Relaxed structures from a DFT study of interstitial F in a stack of amorphous SiO2 between Ru(0001) electrodes with 1.1 more O per nm²

They can include metastable forms and reference structures, such as a clean host or a free molecule. Learned potentials proposed many of the starting structures, and made any amorphous part.

A periodic cell (FO74Ru75Si36), relaxed in r2SCAN:
186
Lattice="9.7515 0 0 0.3751 9.7442 0 0.5397 -0.2174 29.5115" pbc="T T T"
Ru 9.457 0.503 0.027
Ru 7.58 2.531 0
Ru 5.713 4.457 0.012
Ru 1.251 5.763 0.026
Ru 6.469 7.02 0.028
Ru 9.097 7.7 0.037
Ru 4.586 8.93 0.027
Ru 7.213 9.617 0.04
Ru 1.955 8.38 0.077
Ru 3.827 0.772 2.034
Ru 6.45 1.427 2.023
Ru 1.956 2.723 2.021
Ru 4.578 3.36 2.029
Ru 5.339 5.964 2.047
Ru 1.2 0.135 2.077
Ru 9.088 2.063 2.059
Ru 7.202 4.018 2.055
Ru 9.83 4.657 2.065
Ru 2.711 5.306 2.083
Ru 7.947 6.619 2.068
Ru 0.796 7.242 2.105
Ru 3.473 7.901 2.092
Ru 6.095 8.558 2.078
Ru 8.718 9.211 2.075
Ru 9.465 0.566 4.206
Ru 2.356 1.215 4.2
Ru 4.973 1.852 4.191
Ru 7.589 2.497 4.207
Ru 0.472 3.15 4.212
Ru 3.096 3.793 4.205
Ru 5.716 4.449 4.208
Ru 8.349 5.099 4.205
Ru 1.218 5.739 4.21
Ru 3.855 6.396 4.211
Ru 6.467 7.042 4.225
Ru 9.097 7.697 4.228
Ru 1.967 8.347 4.208
Ru 4.6 9.007 4.206
Ru 7.215 9.655 4.214
Ru 1.224 0.117 6.344
Ru 7.217 4.015 6.349
Ru 7.977 6.594 6.345
Ru 0.87 7.264 6.338
Ru 8.732 9.224 6.342
Ru 3.849 0.769 6.355
Ru 6.467 1.418 6.379
Ru 9.1 2.07 6.352
Ru 1.968 2.717 6.354
Ru 4.598 3.363 6.366
Ru 9.845 4.664 6.356
Ru 2.724 5.315 6.371
Ru 5.338 5.962 6.361
Ru 3.47 7.919 6.356
Ru 6.088 8.563 6.358
Ru 9.492 0.585 8.396
Ru 2.352 1.21 8.412
Ru 4.968 1.867 8.409
Ru 7.589 2.48 8.404
Ru 0.505 3.142 8.407
Ru 3.091 3.802 8.409
Ru 5.698 4.422 8.412
Ru 8.335 5.069 8.423
Ru 1.272 5.749 8.412
Ru 3.838 6.405 8.411
Ru 6.52 7.092 8.418
Ru 9.085 7.736 8.373
Ru 1.988 8.362 8.409
Ru 4.564 8.998 8.415
Ru 7.244 9.663 8.417
O 7.895 7.805 10.049
O 8.13 5.192 10.364
Si 8.196 6.604 11.169
O 9.687 6.767 11.794
O 6.981 6.725 12.201
O 5.538 8.95 12.527
O 2.731 0.551 12.831
O 2.032 5.611 13.059
O 4.509 6.495 13.059
Si 0.866 6.751 13.141
Si 5.832 7.425 13.097
O 1.594 8.182 13.297
Si 4.244 0.211 13.427
O 4.984 1.558 13.922
Si 3.461 5.554 13.889
O 4.152 4.086 14.002
Si 2.437 9.327 14.026
O 9.587 6.621 14.362
O 6.439 7.588 14.56
O 3.952 8.984 14.596
O 10.095 2.648 14.741
O 7.98 4.459 14.793
Si 4.386 2.748 14.899
O 1.22 0.305 15.191
O 3.081 6.106 15.345
O 2.939 2.265 15.4
Si 8.814 5.767 15.473
Si 9 3.462 15.607
Si 1.427 1.847 15.675
O 5.362 2.928 16.173
Si 6.468 7.353 16.157
O 9.8 4.758 16.279
O 7.924 6.692 16.419
O 5.313 6.35 16.632
O 8.423 2.457 16.759
Si 3.683 6.432 16.831
O 6.379 8.779 16.881
O 1.121 2.189 17.235
O 3.295 7.982 17.168
Si 5.556 2.701 17.785
O 3.185 5.476 17.982
O 6.266 1.28 18.139
Si 9.467 2.443 18.053
Si 6.23 9.479 18.329
O 6.492 3.841 18.432
O 4.09 2.736 18.451
Si 3.399 8.524 18.695
O 9.126 3.851 18.783
F 1.065 6.177 18.833
O 4.712 9.454 18.863
O 2.099 9.416 18.994
O 9.503 1.334 19.233
Si 7.699 4.419 19.324
O 7.517 6.021 19.302
O 7.165 8.684 19.379
Si 2.485 5.946 19.57
O 3.514 7.266 19.68
Si 3.429 3.017 19.895
Si 1.127 0.802 19.955
O 2.18 2.012 20.13
O 2.911 4.486 20.191
Si 7.652 7.374 20.174
O 9.181 7.575 20.585
O 7.653 3.906 20.871
O 4.644 2.747 20.989
O 1.772 6.409 21.123
O 0.796 0.179 21.407
O 6.772 7.175 21.551
Si 10.116 6.818 21.679
Si 8.437 4.175 22.241
O 9.299 5.522 22.265
O 3.556 1.028 22.521
Si 4.595 2.269 22.504
O 9.362 2.903 22.69
O 10.141 7.898 22.928
Si 1.243 9.265 22.871
Si 6.67 7.847 23
O 7.693 9.135 23.056
O 5.946 1.651 23.162
O 5.202 8.479 23.252
O 7.297 4.287 23.395
O 2.672 8.706 23.383
O 4.109 3.476 23.49
Si 4.02 9.516 23.519
O 0.58 0.752 23.926
Si 6.909 0.652 23.98
Si 9.486 2.114 24.093
O 6.912 6.763 24.203
O 8.044 1.591 24.613
Si 7.016 5.214 24.666
Si 4.17 4.13 24.948
O 3.78 0.497 24.994
O 3.183 5.389 25.12
O 6.268 -0.134 25.253
O 10.04 3.134 25.258
O 5.647 4.65 25.35
O 8.171 5.007 25.796
O 3.623 2.999 26.035
Si 3.81 1.436 26.278
Si 9.566 4.333 26.255
O 0.89 5.559 26.328
Si 2.433 6.037 26.386
O 2.671 7.665 26.35
Si 5.957 -0.194 26.8
O 5.256 1.294 27.12
O 2.725 0.62 27.237
O 5.044 8.56 27.247
Si 3.336 8.671 27.454
O 7.66 9.185 27.587
O 9.411 3.706 27.782
O 3.051 5.47 27.815
Ru 2.823 0.981 29.492
Ru 5.465 1.652 29.457
Ru 0.939 2.959 29.49
Ru 3.628 3.618 29.501
Ru 8.876 4.854 29.498
Ru 4.322 6.133 29.505

A periodic cell (FO74Ru75Si36), relaxed in r2SCAN:
186
Lattice="9.7515 0 0 0.3751 9.7442 0 0.5397 -0.2174 29.5115" pbc="T T T"
Ru 9.468 0.476 0.04
Ru 7.584 2.497 0.019
Ru 3.097 3.806 0.003
Ru 5.724 4.429 0.028
Ru 1.262 5.735 0.034
Ru 3.793 6.325 0.009
Ru 6.475 6.99 0.043
Ru 4.6 8.904 0.041
Ru 9.107 7.673 0.05
Ru 1.966 8.355 0.08
Ru 7.226 9.588 0.062
Ru 3.833 0.744 2.049
Ru 6.457 1.399 2.043
Ru 1.961 2.695 2.031
Ru 4.584 3.331 2.044
Ru 1.208 0.106 2.088
Ru 9.094 2.035 2.073
Ru 7.21 3.99 2.067
Ru 9.836 4.63 2.074
Ru 2.716 5.278 2.096
Ru 5.345 5.935 2.063
Ru 7.955 6.588 2.079
Ru 0.804 7.214 2.114
Ru 3.478 7.874 2.103
Ru 6.102 8.529 2.096
Ru 8.727 9.182 2.091
Ru 9.469 0.536 4.221
Ru 2.358 1.187 4.214
Ru 4.976 1.824 4.207
Ru 7.592 2.469 4.223
Ru 0.474 3.122 4.224
Ru 3.099 3.764 4.218
Ru 5.72 4.418 4.223
Ru 8.352 5.07 4.218
Ru 1.22 5.712 4.221
Ru 3.857 6.368 4.224
Ru 6.47 7.013 4.238
Ru 9.101 7.669 4.241
Ru 1.969 8.318 4.222
Ru 4.6 8.979 4.219
Ru 7.219 9.626 4.231
Ru 1.223 0.088 6.36
Ru 3.847 0.741 6.371
Ru 6.466 1.391 6.394
Ru 9.099 2.042 6.367
Ru 1.967 2.689 6.369
Ru 4.596 3.334 6.384
Ru 7.22 3.986 6.367
Ru 9.846 4.635 6.368
Ru 2.721 5.287 6.383
Ru 5.333 5.93 6.37
Ru 7.981 6.566 6.358
Ru 0.865 7.235 6.358
Ru 3.469 7.889 6.37
Ru 6.083 8.538 6.37
Ru 8.731 9.192 6.361
Ru 9.49 0.557 8.412
Ru 2.345 1.184 8.428
Ru 4.965 1.837 8.424
Ru 7.588 2.449 8.421
Ru 0.496 3.117 8.422
Ru 3.081 3.773 8.424
Ru 5.704 4.392 8.43
Ru 8.319 5.043 8.442
Ru 1.263 5.723 8.426
Ru 3.829 6.375 8.423
Ru 6.503 7.068 8.412
Ru 9.077 7.704 8.402
Ru 1.982 8.33 8.425
Ru 4.556 8.972 8.429
Ru 7.239 9.625 8.437
O 7.797 7.819 10.044
O 7.886 5.205 10.354
Si 7.983 6.605 11.182
O 9.442 6.726 11.861
O 6.743 6.761 12.176
O 5.414 9.007 12.537
O 2.661 0.688 12.603
O 4.266 6.56 13.027
O 1.454 8.332 12.973
Si 0.679 6.923 13.14
Si 5.61 7.463 13.087
O 1.793 5.733 13.169
Si 4.1 0.32 13.352
Si 2.231 9.507 13.743
O 4.841 1.659 13.873
Si 3.244 5.656 13.926
O 3.888 4.172 14.054
O 9.526 7.057 14.465
O 3.676 9.125 14.465
O 6.145 7.542 14.582
O 0.432 3.048 14.691
O 8.044 4.803 14.66
O 0.919 0.52 14.793
Si 4.213 2.807 14.887
O 2.84 2.193 15.428
O 2.958 6.275 15.393
Si 1.258 1.935 15.549
Si 9.005 3.774 15.546
Si 8.746 6.075 15.481
O 5.211 3.06 16.132
Si 6.273 7.467 16.182
O 9.722 5.083 16.314
O 7.748 6.879 16.444
O 8.271 2.692 16.451
O 5.123 6.512 16.821
O 6.181 8.958 16.769
Si 3.492 6.659 16.863
O 0.89 2.024 17.107
O 3.172 8.195 17.271
F 8.535 0.612 17.587
Si 5.453 2.826 17.726
Si 9.155 2.094 17.872
O 2.771 5.755 18.013
O 6.209 1.442 18.094
Si 5.862 -0.121 18.24
O 3.993 2.827 18.437
O 8.872 3.653 18.544
O 6.271 4.003 18.452
Si 3.443 8.74 18.781
O 4.386 -0.109 18.895
O 1.832 -0.108 19.193
Si 7.636 4.371 19.236
O 7.117 8.674 19.208
O 7.583 5.999 19.274
O 9.611 1.596 19.446
Si 2.844 6.036 19.628
O 3.687 7.428 19.743
Si 3.598 3.118 19.967
Si 1.202 1.078 20.085
Si 7.608 7.405 20.053
O 2.258 2.307 20.329
O 3.476 4.706 20.268
O 1.522 6.317 20.51
O 9.129 7.693 20.468
O 7.678 3.872 20.805
O 4.814 2.687 20.989
Si 10.07 6.827 21.438
O 0.926 0.345 21.505
O 6.775 7.238 21.468
Si 8.502 4.136 22.145
O 9.372 5.5 22.075
O 3.627 1.009 22.518
Si 4.687 2.232 22.509
O 9.434 2.893 22.68
O 10.343 7.83 22.695
Si 1.331 9.27 22.86
Si 6.731 7.845 22.953
O 7.786 9.106 23.068
O 6.01 1.603 23.192
O 5.27 8.473 23.248
O 7.39 4.289 23.322
O 2.74 8.703 23.424
O 4.175 3.456 23.466
Si 4.094 9.512 23.534
Si 6.983 0.614 24.007
O 0.571 0.676 23.98
Si 9.536 2.09 24.088
O 6.99 6.735 24.123
O 8.086 1.602 24.621
Si 7.1 5.192 24.605
Si 4.25 4.106 24.93
O 3.867 0.49 25
O 3.27 5.37 25.121
O 10.11 3.106 25.247
O 6.348 -0.182 25.273
O 5.736 4.623 25.293
O 8.252 4.995 25.736
O 3.711 2.981 26.024
Si 9.631 4.313 26.237
Si 3.877 1.418 26.292
O 0.959 5.535 26.293
Si 2.501 6.01 26.386
O 2.731 7.639 26.352
Si 6.383 9.514 26.819
O 5.318 1.264 27.132
O 2.776 0.603 27.23
O 5.086 8.536 27.255
Si 3.376 8.652 27.463
O 7.705 9.14 27.611
O 9.454 3.711 27.766
O 3.089 5.439 27.822
Ru 2.835 0.956 29.501
Ru 5.479 1.624 29.474
Ru 0.948 2.932 29.498
Ru 8.885 4.826 29.501

A periodic cell (FO74Ru75Si36, net moment 0.4 μB), relaxed in r2SCAN:
186
Lattice="9.7515 0 0 0.3751 9.7442 0 0.5397 -0.2174 29.5115" pbc="T T T"
Ru 2.315 1.239 0.005
Ru 7.603 2.559 0.033
Ru 0.433 3.211 0.001
Ru 3.122 3.869 0.019
Ru 5.746 4.494 0.041
Ru 8.37 5.109 -0.003
Ru 1.282 5.801 0.045
Ru 3.818 6.386 0.018
Ru 9.489 0.541 0.054
Ru 6.499 7.054 0.055
Ru 9.127 7.737 0.063
Ru 1.986 8.416 0.096
Ru 4.62 8.97 0.052
Ru 7.247 9.655 0.067
Ru 1.984 2.761 2.046
Ru 1.23 0.172 2.104
Ru 3.855 0.808 2.063
Ru 6.48 1.463 2.055
Ru 9.118 2.1 2.086
Ru 4.608 3.398 2.059
Ru 7.234 4.055 2.079
Ru 9.86 4.695 2.085
Ru 2.74 5.344 2.111
Ru 5.368 6.001 2.075
Ru 7.978 6.652 2.089
Ru 0.826 7.279 2.128
Ru 3.504 7.938 2.117
Ru 6.125 8.595 2.106
Ru 8.749 9.247 2.103
Ru 9.494 0.604 4.233
Ru 2.383 1.254 4.227
Ru 5.002 1.89 4.22
Ru 7.618 2.537 4.236
Ru 0.499 3.19 4.24
Ru 3.124 3.832 4.231
Ru 5.747 4.487 4.235
Ru 8.378 5.136 4.231
Ru 1.245 5.776 4.235
Ru 3.883 6.435 4.237
Ru 1.995 8.385 4.233
Ru 4.627 9.045 4.232
Ru 7.244 9.694 4.242
Ru 6.497 7.081 4.251
Ru 9.125 7.735 4.253
Ru 1.25 0.157 6.37
Ru 3.875 0.809 6.38
Ru 6.494 1.46 6.407
Ru 9.125 2.11 6.38
Ru 1.994 2.758 6.38
Ru 4.625 3.402 6.392
Ru 7.247 4.056 6.383
Ru 9.869 4.704 6.386
Ru 2.749 5.355 6.395
Ru 5.364 5.999 6.384
Ru 8.005 6.632 6.372
Ru 0.895 7.303 6.366
Ru 3.497 7.958 6.38
Ru 6.114 8.605 6.382
Ru 8.758 9.263 6.369
Ru 6.896 -0.049 8.448
Ru 9.521 0.625 8.423
Ru 2.378 1.253 8.437
Ru 4.992 1.908 8.436
Ru 7.619 2.523 8.436
Ru 0.526 3.183 8.436
Ru 3.117 3.841 8.435
Ru 5.72 4.462 8.439
Ru 1.295 5.79 8.437
Ru 3.863 6.445 8.436
Ru 6.535 7.136 8.434
Ru 9.11 7.779 8.402
Ru 2.013 8.401 8.435
Ru 4.585 9.037 8.439
Ru 8.361 5.118 8.469
O 7.859 7.916 10.059
O 8.149 5.314 10.412
Si 8.142 6.733 11.2
O 9.597 6.973 11.886
O 6.885 6.824 12.196
O 5.444 9.02 12.628
O 2.558 0.519 12.848
O 4.347 6.632 12.988
O 1.911 5.716 13.109
Si 5.725 7.476 13.104
Si 0.703 6.81 13.265
Si 4.087 0.268 13.457
O 1.373 8.226 13.667
O 4.79 1.659 13.845
Si 3.371 5.665 13.854
O 4.149 4.245 13.95
O 7.59 2.107 14.179
Si 2.28 9.447 14.154
O 9.361 6.414 14.365
O 6.234 7.438 14.616
O 3.815 9.122 14.705
Si 4.341 2.881 14.817
O 10.044 3.009 14.864
Si 8.432 2.883 15.246
O 1.137 0.591 15.255
O 2.884 2.54 15.384
O 3.044 6.185 15.358
O 8.008 4.451 15.496
Si 1.376 2.149 15.692
Si 8.82 5.803 15.749
O 5.334 3.019 16.098
Si 6.353 7.371 16.21
O 7.828 6.806 16.533
F 10.1 5.631 16.653
O 8.437 2.212 16.779
Si 3.537 6.581 16.832
O 6.242 8.859 16.813
O 5.166 6.454 16.851
O 3.132 8.107 17.222
O 1.18 2.45 17.281
Si 5.54 2.78 17.691
Si 9.466 2.574 17.975
O 2.817 5.686 17.992
O 6.231 1.366 18.072
Si 6.161 9.584 18.243
O 4.09 2.869 18.411
O 6.449 3.911 18.375
O 9.064 4.052 18.549
Si 3.37 8.7 18.711
O 4.273 -0.09 18.794
O 2.101 9.585 19.098
Si 7.662 4.48 19.246
O 9.563 1.605 19.286
O 7.378 6.065 19.321
O 7.011 8.741 19.324
Si 2.827 6.017 19.595
O 3.652 7.425 19.708
Si 3.606 3.113 19.921
Si 1.171 1.062 19.987
Si 7.523 7.452 20.12
O 2.239 2.28 20.176
O 3.423 4.686 20.27
O 1.484 6.333 20.433
O 9.083 7.683 20.397
O 7.751 3.871 20.76
O 4.792 2.693 20.971
O 0.845 0.403 21.419
Si 10.051 6.855 21.379
O 6.769 7.26 21.557
O 9.373 5.54 22.047
Si 8.501 4.183 22.145
O 3.607 1.064 22.511
Si 4.674 2.28 22.511
O 10.319 7.887 22.606
O 9.424 2.947 22.684
Si 1.301 9.325 22.789
Si 6.711 7.894 23.032
O 7.772 9.152 23.1
O 6.004 1.654 23.181
O 7.355 4.375 23.27
O 5.244 8.525 23.272
O 2.715 8.757 23.326
O 4.17 3.52 23.442
Si 4.062 9.565 23.533
O 0.545 0.716 23.912
Si 6.966 0.673 24.026
Si 9.533 2.135 24.092
O 6.965 6.781 24.192
O 8.079 1.661 24.621
Si 7.096 5.217 24.612
Si 4.241 4.15 24.925
O 3.808 0.539 24.991
O 3.304 5.442 25.114
O 10.138 3.128 25.241
O 6.311 -0.113 25.276
O 5.747 4.613 25.29
O 8.277 4.994 25.694
O 3.666 3.025 25.989
Si 9.662 4.348 26.234
O 0.979 5.578 26.242
Si 3.843 1.468 26.293
O 2.738 7.698 26.342
Si 2.516 6.068 26.384
Si 5.994 -0.153 26.836
O 5.292 1.34 27.109
O 2.756 0.653 27.234
O 5.082 8.603 27.256
Si 3.37 8.702 27.48
O 7.71 9.248 27.601
O 9.488 3.769 27.759
O 3.092 5.496 27.815
Ru 5.499 1.695 29.492

A periodic cell (FO74Ru75Si36), relaxed in r2SCAN:
186
Lattice="9.7515 0 0 0.3751 9.7442 0 0.5397 -0.2174 29.5115" pbc="T T T"
Ru 9.465 0.547 0.047
Ru 7.581 2.567 0.027
Ru 3.096 3.876 0.012
Ru 5.722 4.499 0.036
Ru 8.342 5.115 -0.002
Ru 1.261 5.805 0.04
Ru 3.792 6.394 0.013
Ru 4.598 8.975 0.044
Ru 6.475 7.059 0.05
Ru 9.104 7.744 0.057
Ru 1.964 8.426 0.083
Ru 7.223 9.66 0.065
Ru 6.456 1.467 2.049
Ru 1.959 2.764 2.038
Ru 1.207 0.175 2.093
Ru 3.831 0.813 2.055
Ru 9.093 2.104 2.08
Ru 4.583 3.4 2.052
Ru 7.208 4.06 2.075
Ru 9.836 4.7 2.082
Ru 2.716 5.348 2.103
Ru 5.344 6.005 2.07
Ru 7.954 6.659 2.087
Ru 0.804 7.284 2.12
Ru 3.477 7.944 2.108
Ru 6.1 8.599 2.101
Ru 8.725 9.251 2.097
Ru 9.468 0.604 4.228
Ru 2.358 1.254 4.22
Ru 4.975 1.892 4.214
Ru 7.593 2.537 4.23
Ru 0.475 3.19 4.231
Ru 3.099 3.832 4.225
Ru 5.719 4.487 4.23
Ru 8.353 5.139 4.225
Ru 1.221 5.78 4.23
Ru 3.858 6.436 4.231
Ru 6.471 7.081 4.246
Ru 9.102 7.737 4.249
Ru 1.969 8.385 4.229
Ru 4.601 9.046 4.227
Ru 7.219 9.692 4.236
Ru 1.223 0.155 6.367
Ru 3.848 0.806 6.377
Ru 6.467 1.455 6.4
Ru 9.101 2.106 6.373
Ru 1.968 2.755 6.376
Ru 4.598 3.401 6.389
Ru 7.217 4.053 6.368
Ru 9.85 4.701 6.373
Ru 2.724 5.354 6.392
Ru 5.336 6 6.379
Ru 7.98 6.636 6.368
Ru 0.864 7.305 6.367
Ru 3.469 7.956 6.379
Ru 6.085 8.6 6.379
Ru 8.732 9.256 6.372
Ru 6.861 -0.043 8.437
Ru 9.489 0.619 8.422
Ru 2.349 1.247 8.433
Ru 4.967 1.902 8.43
Ru 7.583 2.513 8.425
Ru 0.505 3.178 8.427
Ru 3.084 3.839 8.43
Ru 5.705 4.458 8.436
Ru 8.326 5.099 8.432
Ru 1.269 5.787 8.435
Ru 3.833 6.442 8.433
Ru 6.515 7.13 8.438
Ru 9.075 7.764 8.421
Ru 1.983 8.399 8.434
Ru 4.561 9.036 8.438
O 7.835 7.77 10.082
O 7.999 5.154 10.352
Si 8.076 6.547 11.206
O 9.561 6.67 11.837
O 6.827 6.631 12.201
O 5.356 8.793 12.542
O 2.602 0.483 12.903
O 4.299 6.333 12.973
Si 5.622 7.258 13.089
Si 0.669 6.747 13.245
O 1.815 5.587 13.264
O 1.364 8.202 13.297
Si 4.103 0.073 13.46
O 4.001 3.862 13.759
O 4.945 1.379 13.915
Si 3.337 5.363 13.893
Si 2.265 9.261 14.095
O 9.247 6.715 14.354
O 6.125 7.338 14.595
O 3.781 8.84 14.618
Si 4.382 2.661 14.793
O 0.469 2.779 14.756
O 7.93 4.387 14.758
O 1.11 0.357 15.227
O 3.016 2.142 15.452
O 3.318 5.624 15.451
Si 8.57 5.787 15.47
Si 9.053 3.526 15.583
Si 1.47 1.874 15.684
F 1.785 7.31 15.873
O 5.411 2.982 16.017
Si 6.143 7.298 16.217
O 9.686 4.897 16.263
O 7.567 6.531 16.467
Si 3.155 6.768 16.689
O 6.306 8.823 16.75
O 8.548 2.499 16.759
O 4.901 6.588 16.905
O 1.239 2.289 17.246
O 3.278 8.34 17.304
Si 5.666 2.76 17.617
O 6.39 1.343 17.935
Si 9.589 2.551 18.042
O 2.506 5.96 18.005
Si 6.317 9.563 18.179
O 6.603 3.88 18.314
O 4.227 2.81 18.369
O 9.232 3.973 18.755
Si 3.589 8.721 18.808
O 4.518 -0.088 18.932
O 7.276 8.733 19.183
O 9.657 1.478 19.258
Si 7.762 4.456 19.267
O 7.514 6.045 19.314
O 2.338 9.552 19.371
Si 2.86 6.099 19.573
O 3.835 7.395 19.737
Si 3.672 3.134 19.842
Si 1.268 1.059 20.057
O 2.281 2.338 20.137
O 3.499 4.711 20.079
Si 7.678 7.461 20.057
O 9.234 7.652 20.389
O 1.686 6.379 20.671
O 7.738 3.892 20.807
O 4.819 2.744 20.958
O 0.831 0.524 21.518
Si 10.145 6.875 21.457
O 6.864 7.355 21.481
O 9.408 5.564 22.09
Si 8.523 4.215 22.168
O 3.601 1.132 22.512
Si 4.676 2.342 22.491
O 9.439 2.974 22.718
O 10.299 7.949 22.681
Si 1.298 9.38 22.845
Si 6.75 7.963 22.957
O 7.792 9.233 23.082
O 5.987 1.714 23.208
O 5.275 8.587 23.201
O 7.377 4.404 23.301
O 2.73 8.806 23.337
O 4.17 3.586 23.423
Si 3.709 -0.135 23.498
Si 6.965 0.728 24.023
O 0.555 0.751 24.003
Si 9.531 2.171 24.125
O 6.984 6.847 24.129
O 8.068 1.711 24.647
Si 7.092 5.296 24.597
Si 4.239 4.202 24.905
O 3.836 0.551 24.984
O 3.254 5.457 25.118
O 6.325 -0.088 25.272
O 10.115 3.186 25.275
O 5.725 4.722 25.274
O 8.246 5.078 25.72
O 3.705 3.054 25.975
Si 9.622 4.404 26.247
Si 3.861 1.494 26.269
O 0.948 5.628 26.296
Si 2.493 6.095 26.389
O 2.725 7.724 26.352
Si 5.995 -0.14 26.822
O 5.297 1.351 27.12
O 2.766 0.685 27.222
O 5.08 8.618 27.256
Si 3.37 8.737 27.465
O 7.699 9.245 27.608
O 9.44 3.804 27.772
O 3.082 5.519 27.821
Ru 2.833 1.028 29.506
Ru 5.476 1.698 29.481
Ru 0.947 3.003 29.505

A periodic cell (FO74Ru75Si36), relaxed in HSE06:
186
Lattice="9.7515 0 0 0.3751 9.7442 0 0.5397 -0.2174 29.5115" pbc="T T T"
Ru 2.319 1.228 0.048
Ru 4.951 1.924 0.02
Ru 0.413 3.249 0.048
Ru 8.362 5.096 0.049
Ru 9.496 0.537 0.1
Ru 7.603 2.601 0.081
Ru 3.115 3.908 0.066
Ru 5.748 4.505 0.086
Ru 1.298 5.795 0.102
Ru 3.778 6.399 0.073
Ru 6.515 7.089 0.094
Ru 9.101 7.779 0.104
Ru 4.613 8.985 0.094
Ru 7.238 9.66 0.125
Ru 1.992 8.435 0.152
Ru 1.234 0.191 2.12
Ru 3.849 0.83 2.08
Ru 6.475 1.484 2.07
Ru 9.115 2.122 2.106
Ru 1.978 2.774 2.055
Ru 4.611 3.417 2.072
Ru 7.226 4.075 2.095
Ru 9.853 4.714 2.107
Ru 2.732 5.361 2.132
Ru 5.368 6.022 2.083
Ru 7.978 6.664 2.102
Ru 0.822 7.295 2.138
Ru 3.498 7.954 2.145
Ru 6.124 8.612 2.127
Ru 8.738 9.271 2.12
Ru 6.867 -0.027 4.231
Ru 9.488 0.629 4.217
Ru 2.384 1.28 4.218
Ru 5.001 1.915 4.203
Ru 7.614 2.556 4.233
Ru 0.5 3.213 4.227
Ru 3.12 3.847 4.208
Ru 5.741 4.512 4.222
Ru 8.378 5.157 4.221
Ru 1.236 5.8 4.234
Ru 3.885 6.454 4.224
Ru 6.494 7.096 4.237
Ru 9.125 7.754 4.234
Ru 1.99 8.4 4.218
Ru 4.626 9.074 4.217
Ru 1.244 0.176 6.323
Ru 3.879 0.828 6.348
Ru 9.126 2.132 6.347
Ru 1.991 2.784 6.342
Ru 7.238 4.078 6.346
Ru 9.861 4.718 6.35
Ru 5.36 6.023 6.338
Ru 8.003 6.648 6.328
Ru 0.89 7.33 6.329
Ru 3.491 7.979 6.346
Ru 6.105 8.627 6.331
Ru 8.757 9.285 6.324
Ru 6.487 1.48 6.368
Ru 4.614 3.421 6.361
Ru 2.751 5.371 6.358
Ru 9.5 0.648 8.349
Ru 9.066 7.786 8.322
Ru 6.922 -0.046 8.369
Ru 2.38 1.275 8.364
Ru 4.986 1.961 8.365
Ru 7.599 2.541 8.37
Ru 0.53 3.193 8.368
Ru 3.099 3.846 8.356
Ru 5.735 4.459 8.374
Ru 8.336 5.148 8.384
Ru 1.311 5.81 8.372
Ru 3.82 6.479 8.362
Ru 6.567 7.18 8.359
Ru 2.042 8.412 8.364
Ru 4.563 9.04 8.368
O 7.864 7.898 9.986
O 8.084 5.304 10.309
Si 8.118 6.705 11.137
O 9.573 6.888 11.831
O 6.862 6.832 12.125
O 5.398 8.998 12.578
O 2.541 0.521 12.792
O 4.363 6.58 12.972
O 1.919 5.712 13.078
Si 5.713 7.466 13.064
Si 0.691 6.786 13.217
Si 4.057 0.252 13.424
O 1.335 8.23 13.552
O 4.771 1.626 13.837
Si 3.367 5.639 13.845
O 4.12 4.21 13.961
O 7.572 2.136 14.141
Si 2.237 9.441 14.079
O 9.379 6.403 14.341
O 6.243 7.461 14.566
O 3.76 9.091 14.639
Si 4.331 2.842 14.823
O 10.053 3.015 14.859
O 1.097 0.571 15.186
Si 8.422 2.866 15.197
O 3.035 6.18 15.339
O 2.877 2.476 15.373
O 8.028 4.446 15.491
Si 1.357 2.117 15.663
Si 8.828 5.796 15.725
O 5.299 2.997 16.12
Si 6.358 7.376 16.161
O 7.827 6.812 16.482
O 8.442 2.196 16.749
F 10.092 5.664 16.654
O 5.17 6.457 16.794
Si 3.543 6.572 16.809
O 6.244 8.852 16.785
O 3.133 8.088 17.223
O 1.18 2.387 17.261
Si 5.549 2.752 17.702
Si 9.466 2.531 17.946
O 2.848 5.667 17.978
O 6.24 1.336 18.07
Si 6.175 9.554 18.223
O 6.461 3.873 18.403
O 4.115 2.833 18.454
O 9.073 4.002 18.552
Si 3.384 8.671 18.711
O 4.294 -0.134 18.791
O 2.126 9.556 19.125
O 9.577 1.566 19.267
Si 7.685 4.44 19.259
O 7.027 8.697 19.291
O 7.397 6.024 19.356
Si 2.834 5.994 19.579
O 3.662 7.394 19.703
Si 3.608 3.092 19.947
Si 1.18 1.043 19.984
Si 7.527 7.43 20.122
O 2.243 2.259 20.187
O 3.415 4.667 20.271
O 1.486 6.32 20.407
O 9.082 7.667 20.413
O 7.79 3.85 20.783
O 4.771 2.683 21.03
O 0.862 0.407 21.433
Si 10.072 6.846 21.371
O 6.762 7.29 21.564
O 9.406 5.535 22.058
Si 8.533 4.184 22.164
O 3.586 1.087 22.612
Si 4.665 2.286 22.57
O 10.355 7.882 22.591
O 9.449 2.96 22.735
Si 1.312 9.328 22.798
Si 6.705 7.899 23.046
O 7.763 9.151 23.153
O 5.983 1.645 23.25
O 7.387 4.387 23.29
O 5.246 8.537 23.314
O 2.713 8.766 23.382
O 4.185 3.539 23.492
Si 4.061 9.567 23.6
O 0.533 0.709 23.925
Si 6.96 0.667 24.079
Si 9.534 2.13 24.127
O 6.963 6.781 24.2
O 8.079 1.658 24.65
Si 7.121 5.225 24.628
Si 4.276 4.147 24.978
O 3.818 0.499 25.08
O 3.336 5.428 25.201
O 10.125 3.108 25.303
O 5.782 4.614 25.32
O 6.329 -0.105 25.354
O 8.301 5.016 25.717
O 3.721 3.006 26.035
Si 9.663 4.342 26.28
O 1.003 5.553 26.307
Si 3.873 1.453 26.36
O 2.761 7.682 26.419
Si 2.533 6.054 26.455
Si 6.017 -0.16 26.913
O 5.314 1.33 27.198
O 2.782 0.655 27.317
O 5.098 8.606 27.354
Si 3.382 8.697 27.549
O 7.728 9.215 27.674
O 9.465 3.784 27.816
O 3.102 5.488 27.895
